Relaxed structures: Fm-3m Al(100) on Fm-3m CoO(100)

9 cells of Al(100) on 4 of CoO(100), with [01-1] along [001]; the film is strained by +0.0% and −0.2% in the plane and +0.2% along its normal. The learned potential PET-MAD placed the film on the substrate, for up to three pairs of terminations. DFT then relaxed up to 6 Å on each side of the interface, with the rest of the substrate held and the rest of the film rigid, and the same atoms of each slab alone.

The strained slab of Fm-3m Al(100) alone (Al54), relaxed in r2SCAN+rVV10:
54
Lattice="5.9647 5.9572 0 -5.9647 5.9572 0 0 0 24" pbc="T T F"
Al -1.493 1.977 7.121
Al -3.481 3.962 7.121
Al 0.495 3.962 7.121
Al -5.47 5.948 7.121
Al -1.493 5.948 7.121
Al 2.483 5.948 7.121
Al -3.481 7.934 7.121
Al 0.495 7.934 7.121
Al -1.493 9.919 7.121
Al 0.495 1.977 9.069
Al -1.493 3.962 9.069
Al 2.483 3.962 9.069
Al -3.482 5.948 9.069
Al 0.495 5.948 9.069
Al 4.471 5.948 9.069
Al -1.493 7.934 9.069
Al 2.483 7.934 9.069
Al 0.495 9.92 9.069
Al -1.493 1.977 10.979
Al -3.482 3.962 10.979
Al 0.495 3.962 10.979
Al -5.47 5.948 10.979
Al -1.493 5.948 10.979
Al 2.483 5.948 10.979
Al -3.482 7.934 10.979
Al 0.495 7.934 10.979
Al -1.493 9.92 10.979
Al 0.494 1.977 13.01
Al -1.494 3.963 13.01
Al 2.483 3.963 13.01
Al -3.482 5.948 13.01
Al 0.494 5.948 13.01
Al 4.471 5.948 13.01
Al -1.494 7.934 13.01
Al 2.483 7.934 13.01
Al 0.494 9.92 13.01
Al -1.494 1.976 15.024
Al -3.482 3.962 15.024
Al 0.494 3.962 15.024
Al -5.471 5.947 15.024
Al -1.494 5.947 15.024
Al 2.482 5.947 15.024
Al -3.482 7.933 15.024
Al 0.494 7.933 15.024
Al -1.494 9.919 15.024
Al 0.495 1.975 17.055
Al -1.493 3.96 17.055
Al 2.484 3.96 17.055
Al -3.481 5.946 17.055
Al 0.495 5.946 17.055
Al 4.472 5.946 17.055
Al -1.493 7.932 17.055
Al 2.484 7.932 17.055
Al 0.495 9.918 17.055
